Relaxed structures: Pm-3m LuMg(100) on Fm-3m VN(100)

5 cells of LuMg(100) on 8 of VN(100), with [02-1] along [001]; the film is strained by −1.2% and −1.2% in the plane and +1.4% along its normal. The learned potential PET-MAD placed the film on the substrate, for up to three pairs of terminations. DFT then relaxed up to 6 Å on each side of the interface, with the rest of the substrate held and the rest of the film rigid, and the same atoms of each slab alone.

The interface (20 Lu, 20 Mg, 48 N and 48 V atoms), relaxed in r2SCAN+rVV10:
136
Lattice="5.7975 5.7975 0 -5.7975 5.7975 0 0 0 40.32" pbc="T T F"
N -2.894 2.902 7.313
N 0.005 2.902 7.313
N -5.793 5.801 7.313
N -2.894 5.801 7.313
N 0.005 5.801 7.313
N 2.903 5.801 7.313
N -2.894 8.699 7.313
N 0.005 8.699 7.313
V -1.449 1.45 7.561
V 1.45 1.45 7.561
V -4.348 4.349 7.561
V -1.449 4.349 7.561
V 1.45 4.349 7.561
V 4.349 4.349 7.561
V -1.449 7.248 7.561
V 1.45 7.248 7.561
V 0.002 2.895 9.363
V -2.897 5.794 9.363
V 0.002 5.794 9.363
V 2.901 5.794 9.363
V -2.897 8.693 9.363
V 0.002 8.693 9.363
V 2.901 8.693 9.363
V 0.002 11.591 9.363
N -1.445 1.447 9.474
N -4.344 4.346 9.474
N -1.445 4.346 9.474
N 1.453 4.346 9.474
N -4.344 7.245 9.474
N -1.445 7.245 9.474
N 1.453 7.245 9.474
N -1.445 10.143 9.474
N 0 0 11.509
V -1.449 1.449 11.509
V 1.449 1.449 11.509
N -2.899 2.899 11.509
N 0 2.899 11.509
N 2.899 2.899 11.509
V -4.348 4.348 11.509
V -1.449 4.348 11.509
V 1.449 4.348 11.509
V 4.348 4.348 11.509
N -2.899 5.798 11.509
N 0 5.798 11.509
N 2.899 5.798 11.509
V -1.449 7.247 11.509
V 1.449 7.247 11.509
N 0 8.696 11.509
V -2.843 2.949 13.462
V -0.064 2.873 13.463
V -2.897 5.767 13.483
V 0.207 5.79 13.478
V 2.699 5.811 13.485
V -2.73 8.669 13.456
V -0.158 8.719 13.452
V 0.017 11.572 13.476
N 1.472 4.233 13.554
N -1.399 4.377 13.58
N 4.312 4.425 13.576
N -1.414 7.162 13.577
N 4.314 7.223 13.578
N -4.336 7.254 13.563
N 1.434 7.365 13.558
N 1.433 10.122 13.569
N 0.021 5.78 15.542
N 2.878 5.807 15.544
N -2.881 8.674 15.538
N -0.017 8.71 15.548
N 0.001 0.005 15.56
N -2.876 2.901 15.611
N -0.025 2.889 15.616
V 1.413 4.305 15.627
N -2.898 5.784 15.571
V 1.475 7.276 15.628
V -1.429 1.459 15.725
V 1.448 1.466 15.683
V -1.469 4.339 15.719
V 4.274 4.373 15.667
V -1.362 7.22 15.67
V 1.441 10.108 15.692
V -2.769 8.499 17.436
V 5.628 5.696 17.468
V -0.049 5.769 17.478
V 2.959 5.84 17.481
V -2.73 5.944 17.482
V -0.151 8.891 17.456
V 0.07 2.715 17.58
V -2.928 3.027 17.574
N 1.488 4.275 17.658
N 1.414 7.309 17.668
N -1.401 4.344 17.815
N -4.375 4.436 17.809
N -4.317 7.133 17.848
N 4.314 7.252 17.848
N 4.168 4.332 17.862
N -1.274 7.272 17.872
Lu 2.156 4.104 19.719
Lu 0.769 7.464 19.742
Lu -4.347 5.631 19.779
Lu -1.162 4.515 20.01
Lu 4.087 7.008 20.039
Mg -2.067 7.095 21.784
Mg -0.835 10.18 21.793
Mg 0.476 2.377 21.903
Mg -3.313 3.313 21.932
Mg 1.468 5.75 22.131
Lu -0.941 4.585 23.767
Lu -4.336 5.741 23.758
Lu 3.879 6.9 23.771
Lu 2.652 3.432 23.9
Lu 0.274 8.054 23.891
Mg 0.306 2.263 25.641
Mg -3.173 3.422 25.641
Mg 1.465 5.741 25.641
Mg -2.013 6.901 25.641
Mg -0.854 10.379 25.641
Lu 2.625 3.422 27.521
Lu -0.854 4.582 27.521
Lu -4.332 5.741 27.521
Lu 3.784 6.901 27.521
Lu 0.306 8.06 27.521
Mg 0.307 2.26 29.357
Mg -3.172 3.419 29.357
Mg 1.466 5.738 29.357
Mg -2.013 6.898 29.357
Mg -0.853 10.376 29.357
Lu 2.626 3.42 31.229
Lu -0.853 4.58 31.229
Lu -4.331 5.739 31.229
Lu 3.785 6.899 31.229
Lu 0.307 8.058 31.229
Mg 0.305 2.257 33.16
Mg -3.174 3.417 33.16
Mg 1.464 5.736 33.16
Mg -2.014 6.895 33.16
Mg -0.855 10.374 33.16

The slab of Fm-3m VN(100) alone (48 N and 48 V atoms), relaxed in r2SCAN+rVV10:
96
Lattice="5.7975 5.7975 0 -5.7975 5.7975 0 0 0 24" pbc="T T F"
N -2.894 2.902 6.758
N 0.005 2.902 6.758
N -5.793 5.801 6.758
N -2.894 5.801 6.758
N 0.005 5.801 6.758
N 2.903 5.801 6.758
N -2.894 8.699 6.758
N 0.005 8.699 6.758
V -1.449 1.45 7.006
V 1.45 1.45 7.006
V -4.348 4.349 7.006
V -1.449 4.349 7.006
V 1.45 4.349 7.006
V 4.349 4.349 7.006
V -1.449 7.248 7.006
V 1.45 7.248 7.006
V 0.002 2.895 8.808
V -2.897 5.794 8.808
V 0.002 5.794 8.808
V 2.901 5.794 8.808
V -2.897 8.693 8.808
V 0.002 8.693 8.808
V 2.901 8.693 8.808
V 0.002 11.591 8.808
N -1.445 1.447 8.919
N -4.344 4.346 8.919
N -1.445 4.346 8.919
N 1.453 4.346 8.919
N -4.344 7.245 8.919
N -1.445 7.245 8.919
N 1.453 7.245 8.919
N -1.445 10.143 8.919
N 0 0 10.954
V -1.449 1.449 10.954
V 1.449 1.449 10.954
N -2.899 2.899 10.954
N 0 2.899 10.954
N 2.899 2.899 10.954
V -4.348 4.348 10.954
V -1.449 4.348 10.954
V 1.449 4.348 10.954
V 4.348 4.348 10.954
N -2.899 5.798 10.954
N 0 5.798 10.954
N 2.899 5.798 10.954
V -1.449 7.247 10.954
V 1.449 7.247 10.954
N 0 8.696 10.954
V -0.012 0.195 12.934
V 0.018 2.717 12.936
V -2.911 3.086 12.927
N 1.478 4.222 12.931
V -2.88 5.593 12.925
V 0.175 5.783 12.948
V 2.727 5.813 12.943
N -4.207 7.237 12.926
N 1.425 7.375 12.927
V -2.657 8.677 12.872
V -0.242 8.715 12.872
N 1.311 10.153 12.932
N -1.336 4.328 13.006
N 4.331 4.479 13.015
N -1.431 7.116 13.015
N 4.243 7.266 13.007
V 1.345 1.445 14.88
V -4.243 4.349 14.896
V 1.492 4.414 14.902
V 1.411 7.17 14.889
N 0.006 2.958 15.003
N -0.031 5.752 15.024
N 2.927 5.841 15.023
N -2.903 5.851 14.998
N 2.887 8.632 14.999
N -2.914 8.67 14.976
N 0.01 8.717 14.981
N 0.001 11.541 15.003
V -1.375 1.457 15.099
V -1.538 4.338 15.097
V 4.298 4.335 15.1
V -1.412 7.259 15.096
V -0.075 2.823 16.89
V -2.833 2.956 16.889
V -2.818 5.759 16.883
V -0.087 5.847 16.908
V 2.986 5.752 16.911
V 5.71 5.848 16.885
V -2.817 8.721 16.875
V -0.087 8.656 16.876
N 1.428 1.451 17.027
N -4.326 4.343 17.024
N 1.48 4.344 17.028
N 1.42 7.246 17.029
N -1.4 4.342 17.224
N -1.488 7.243 17.24
N 4.293 7.249 17.236
N -1.41 10.145 17.233

The strained slab of Pm-3m LuMg(100) alone (20 Lu and 20 Mg atoms), relaxed in r2SCAN+rVV10:
40
Lattice="5.7975 5.7975 0 -5.7975 5.7975 0 0 0 26.88" pbc="T T F"
Lu 2.598 3.356 6.994
Lu -0.881 4.516 6.994
Lu -4.359 5.675 6.994
Lu 3.757 6.835 6.994
Lu 0.279 7.994 6.994
Mg 0.279 2.197 8.772
Mg -3.2 3.356 8.772
Mg 1.438 5.675 8.772
Mg -2.04 6.835 8.772
Mg -0.881 10.313 8.772
Lu 2.598 3.356 10.6
Lu -0.881 4.516 10.6
Lu -4.359 5.675 10.6
Lu 3.757 6.835 10.6
Lu 0.279 7.994 10.6
Mg 0.278 2.197 12.454
Mg -3.2 3.356 12.454
Mg 1.438 5.675 12.454
Mg -2.041 6.835 12.454
Mg -0.881 10.313 12.454
Lu 2.597 3.356 14.333
Lu -0.881 4.516 14.333
Lu -4.36 5.675 14.333
Lu 3.757 6.835 14.333
Lu 0.278 7.994 14.333
Mg 0.279 2.194 16.169
Mg -3.2 3.353 16.169
Mg 1.438 5.672 16.169
Mg -2.04 6.832 16.169
Mg -0.88 10.31 16.169
Lu 2.598 3.354 18.042
Lu -0.88 4.513 18.042
Lu -4.359 5.673 18.042
Lu 3.758 6.832 18.042
Lu 0.279 7.992 18.042
Mg 0.277 2.191 19.972
Mg -3.201 3.351 19.972
Mg 1.437 5.67 19.972
Mg -2.042 6.829 19.972
Mg -0.882 10.308 19.972

The interface (20 Lu, 20 Mg, 48 N and 48 V atoms), relaxed in r2SCAN+rVV10:
136
Lattice="5.7975 5.7975 0 -5.7975 5.7975 0 0 0 40.32" pbc="T T F"
N -2.894 2.902 7.392
N 0.005 2.902 7.392
N -5.793 5.801 7.392
N -2.894 5.801 7.392
N 0.005 5.801 7.392
N 2.903 5.801 7.392
N -2.894 8.699 7.392
N 0.005 8.699 7.392
V -1.449 1.45 7.641
V 1.45 1.45 7.641
V -4.348 4.349 7.641
V -1.449 4.349 7.641
V 1.45 4.349 7.641
V 4.349 4.349 7.641
V -1.449 7.248 7.641
V 1.45 7.248 7.641
V 0.002 2.895 9.442
V -2.897 5.794 9.442
V 0.002 5.794 9.442
V 2.901 5.794 9.442
V -2.897 8.693 9.442
V 0.002 8.693 9.442
V 2.901 8.693 9.442
V 0.002 11.591 9.442
N -1.445 1.447 9.553
N -4.344 4.346 9.553
N -1.445 4.346 9.553
N 1.453 4.346 9.553
N -4.344 7.245 9.553
N -1.445 7.245 9.553
N 1.453 7.245 9.553
N -1.445 10.143 9.553
N 0 0 11.588
V -1.449 1.449 11.588
V 1.449 1.449 11.588
N -2.899 2.899 11.588
N 0 2.899 11.588
N 2.899 2.899 11.588
V -4.348 4.348 11.588
V -1.449 4.348 11.588
V 1.449 4.348 11.588
V 4.348 4.348 11.588
N -2.899 5.798 11.588
N 0 5.798 11.588
N 2.899 5.798 11.588
V -1.449 7.247 11.588
V 1.449 7.247 11.588
N 0 8.696 11.588
V 2.92 6.002 13.537
V 2.877 8.487 13.527
V -2.709 8.711 13.532
V -0.193 8.678 13.536
N -1.332 1.467 13.642
N 1.464 1.566 13.62
V 0.008 3.08 13.557
N -1.577 4.327 13.613
N 1.567 4.365 13.596
N 4.359 4.46 13.62
V -0.024 5.61 13.562
V -5.619 5.812 13.565
V -3.076 5.784 13.562
N 1.326 7.228 13.615
N 1.436 10.027 13.6
N -1.469 7.14 13.65
N -0.001 0.001 15.64
N 0.015 2.893 15.626
V 1.437 4.349 15.631
V -4.343 4.379 15.635
N -2.879 5.794 15.646
N -0.016 5.798 15.619
N 2.918 5.803 15.607
N -2.9 8.689 15.643
N 0.002 8.688 15.619
N 2.901 8.689 15.619
V -1.429 1.485 15.734
V -1.434 4.337 15.652
V -4.326 7.218 15.683
V 1.444 7.226 15.67
V -1.442 10.119 15.687
V -1.466 7.248 15.774
V -0.059 2.825 17.542
V 0.03 5.883 17.529
V 3.034 5.893 17.5
V 2.84 8.535 17.531
V -0.08 8.597 17.536
V -2.887 5.826 17.58
V 5.665 5.879 17.559
V -2.725 8.678 17.579
N 1.485 4.372 17.681
N 1.416 10.133 17.709
N 1.457 1.476 17.798
N -1.47 4.313 17.777
N 1.446 7.204 17.807
N -1.419 10.162 17.818
N -1.464 1.502 17.936
N -1.439 7.184 17.947
Mg 1.723 4.802 19.721
Mg 0.849 10.136 19.797
Mg 1.5 1.721 19.936
Mg -1.654 3.71 19.861
Mg -1.101 6.803 20.05
Lu 4.902 6.64 21.871
Lu 1.478 7.725 21.858
Lu -2.107 9.035 21.999
Lu -3.175 5.456 22.174
Lu 0.237 4.288 22.272
Mg 0.252 10.081 23.84
Mg 1.416 1.951 23.897
Mg -2.087 3.06 23.897
Mg 2.623 5.524 23.893
Mg -0.868 6.727 23.876
Lu 0.268 4.308 25.698
Lu -3.211 5.468 25.698
Lu 4.906 6.627 25.698
Lu 1.427 7.787 25.698
Lu -2.051 8.946 25.698
Mg 1.427 1.989 27.577
Mg -2.051 3.149 27.577
Mg 2.587 5.468 27.577
Mg -0.892 6.627 27.577
Mg 0.268 10.106 27.577
Lu 0.266 4.309 29.424
Lu -3.213 5.468 29.424
Lu 4.904 6.628 29.424
Lu 1.425 7.787 29.424
Lu -2.053 8.947 29.424
Mg 1.43 1.99 31.272
Mg -2.049 3.15 31.272
Mg 2.589 5.469 31.272
Mg -0.889 6.628 31.272
Mg 0.27 10.107 31.272
Lu 0.273 4.307 33.123
Lu -3.206 5.467 33.123
Lu 4.911 6.626 33.123
Lu 1.432 7.786 33.123
Lu -2.046 8.945 33.123

The strained slab of Pm-3m LuMg(100) alone (20 Lu and 20 Mg atoms), relaxed in r2SCAN+rVV10:
40
Lattice="5.7975 5.7975 0 -5.7975 5.7975 0 0 0 26.88" pbc="T T F"
Mg 1.462 2.034 6.829
Mg -2.017 3.193 6.83
Mg 2.622 5.515 6.83
Mg -0.857 6.673 6.83
Mg 0.303 10.151 6.829
Lu -0.856 0.875 8.849
Lu 0.303 4.354 8.849
Lu -3.176 5.513 8.849
Lu 1.462 7.832 8.849
Lu -2.016 8.992 8.848
Mg 1.463 2.035 10.717
Mg -2.016 3.195 10.716
Mg 2.622 5.514 10.717
Mg -0.857 6.673 10.716
Mg 0.303 10.151 10.717
Lu -0.857 0.876 12.544
Lu 0.303 4.354 12.544
Lu -3.176 5.514 12.544
Lu 1.462 7.833 12.544
Lu -2.016 8.992 12.544
Mg 1.462 2.035 14.423
Mg -2.016 3.195 14.423
Mg 2.622 5.514 14.423
Mg -0.857 6.673 14.423
Mg 0.303 10.152 14.423
Lu -0.858 0.877 16.27
Lu 0.301 4.355 16.27
Lu -3.177 5.514 16.27
Lu 1.461 7.833 16.27
Lu -2.018 8.993 16.27
Mg 1.465 2.036 18.118
Mg -2.013 3.196 18.118
Mg 2.625 5.515 18.118
Mg -0.854 6.674 18.118
Mg 0.306 10.153 18.118
Lu -0.852 0.875 19.97
Lu 0.308 4.354 19.97
Lu -3.171 5.513 19.97
Lu 1.468 7.832 19.97
Lu -2.011 8.992 19.97
